Relaxed structures from a DFT study of self-trapped holes (a peroxide at charge +2) in amorphous In-Ga-Zn oxide (In:Ga:Zn = 1:3:2)

They can include metastable forms and reference structures, such as a clean host or a free molecule. Learned potentials proposed many of the starting structures, and made any amorphous part.

A periodic cell (Ga36In12O96Zn24, charge +1, net moment 1 μB), relaxed in HSE06:
168
Lattice="12.8426 0 0 0 12.8426 0 0 0 12.8426" pbc="T T T"
In 2.044 3.15 0.029
O 8.504 11.667 0.017
Ga 10.234 12.149 0.228
O 7.108 1.357 0.316
Ga 6.008 2.853 0.297
O 4.069 8.63 0.272
In 8.926 2.57 0.423
In 3.502 6.516 0.44
Zn 10.144 7.786 0.403
Zn 0.116 6.005 0.537
O 7.386 4.039 0.553
O 6.406 9.704 0.597
Zn 12.034 2.914 0.677
O 0.82 12.136 0.692
O 10.417 3.87 0.903
O 2.29 1.409 1.204
In 7.345 5.957 1.245
O 1.639 7.002 1.169
O 0.653 4.181 1.293
O 11.286 6.555 1.338
Zn 8.056 10.218 1.341
In 4.497 10.515 1.285
O 4.639 2.997 1.447
O 9.785 9.373 1.433
Zn 1.094 8.728 1.535
Ga 7.076 0.367 1.888
O 10.88 12 1.936
O 5.268 12.49 1.955
Zn 4.068 1.205 2.082
Ga 10.489 5.162 2.212
O 9.066 1.504 2.315
O 4.159 5.92 2.324
Ga 1.124 11.37 2.346
O 6.238 7.274 2.401
O 2.603 10.269 2.405
O 12.757 9.953 2.467
Ga 10.964 10.186 2.514
Zn 1.095 1.676 2.729
O 11.986 1.952 2.658
O 8.767 5.558 2.746
O 7.798 11.685 2.7
Ga 10.671 0.743 2.829
Zn 4.936 4.192 2.896
Zn 0.613 4.867 3.112
O 6.743 1.582 3.316
O 5.079 9.812 3.323
O 1.262 12.716 3.561
O 11.503 4.752 3.741
Zn 6.005 11.45 3.706
Ga 3.21 6.222 3.848
O 3.585 1.772 3.924
O 1.409 6.421 3.913
O 1.129 3.177 4.037
Zn 5.719 8.076 4.035
Ga 8.459 1.838 4.162
O 6.344 4.777 4.167
O 10.297 10.264 4.216
Ga 8.163 5.023 4.444
Zn 8.909 11.612 4.425
Zn 12.038 2.992 4.52
In 3.316 9.828 4.494
O 10.02 0.511 4.557
O 3.721 4.539 4.568
Ga 2.66 0.187 4.722
O 3.889 7.65 4.805
O 4.448 12.315 4.754
O 9.02 3.448 4.858
O 11.758 7.597 4.867
In 5.529 1.267 4.965
Ga 0.735 7.64 5.133
O 1.367 9.361 5.115
Ga 2.632 3.089 5.169
Zn 10.953 5.877 5.306
O 7.209 11.474 5.335
O 9.035 6.271 5.526
O 6.972 8.405 5.466
Ga 10.866 9.058 5.462
O 7.593 1.409 5.795
Ga 5.377 4.56 5.763
O 2.446 11.497 5.883
O 2.231 1.387 6.038
O 4.917 2.808 6.231
Ga 6.519 10.003 6.23
O 4.684 10.056 6.236
Zn 11.087 0.384 6.366
O 11.997 2.272 6.441
Ga 0.798 10.75 6.426
Ga 8.301 7.633 6.505
O 1.415 7.003 6.721
Zn 3.398 7.203 6.73
O 12.006 9.816 6.667
O 1.845 3.748 6.821
O 6.991 4.663 6.788
O 11.934 5.134 6.812
O 9.562 8.935 6.754
Ga 4.16 11.762 6.763
Zn 8.088 3.049 6.857
O 4.505 5.616 7.022
O 12.748 12.359 7.01
O 5.405 0.272 7.062
Ga 1.026 2.092 7.211
O 9.626 12.275 7.208
In 7.599 12.706 7.288
Ga 11.318 3.619 7.644
Zn 10.267 10.578 7.74
Ga 0.491 5.841 7.833
O 7.125 10.628 7.842
Ga 5.314 1.944 7.871
O 9.548 3.518 8.085
Zn 3.248 4.427 8.102
O 7.449 7.55 8.158
O 1.255 10.166 8.225
In 6.314 5.81 8.341
O 3.793 8.258 8.282
O 7.101 1.887 8.36
Zn 12.588 8.908 8.38
O 3.704 11.546 8.541
Ga 2.99 9.866 8.689
O 1.052 1.422 8.903
O 4.117 2.856 8.891
O 12.357 7.109 8.886
O 1.82 5.355 9.031
In 0.14 12.265 9.095
O 12.22 3.745 9.2
O 11.514 10.369 9.291
In 7.098 9.28 9.384
O 4.743 5.819 9.674
O 11.496 0.915 9.814
Ga 9.087 4.127 9.755
O 7.486 5.111 10.029
Ga 4.239 7.61 9.962
Ga 12.777 2.296 10.14
O 8.503 0.083 10.22
O 5.318 0.699 10.233
Zn 7.116 1.535 10.298
O 10.055 5.569 10.375
O 3.591 9.71 10.417
O 8.845 9.946 10.396
Ga 11.597 6.556 10.467
Ga 4.228 2.126 10.559
O 5.955 8.074 10.644
O 6.36 10.838 10.645
In 4.497 11.656 10.563
Ga 9.95 1.107 10.688
Ga 1.832 5.753 10.79
Ga 10.618 9.737 10.768
O 8.901 2.671 10.897
O 1.103 12.066 10.936
Zn 8.495 6.447 11.088
O 2.842 7.259 11.129
Zn 5.688 5.079 11.176
Ga 7.962 11.442 11.15
O 5.546 3.152 11.393
O 0.129 5.876 11.45
O 10.858 8.036 11.356
O 2.799 1.656 11.521
O 0.222 2.511 11.927
Zn 2.561 9.105 11.886
O 2.868 4.811 12.043
O 11.228 11.022 11.996
Ga 0.23 11.03 12.174
Ga 2.201 0.135 12.478
O 10.329 1.057 12.532
Ga 5.859 8.248 12.51
O 0.827 9.379 12.504
O 3.609 11.754 12.492
O 5.619 6.332 12.705
O 8.275 7.239 12.743
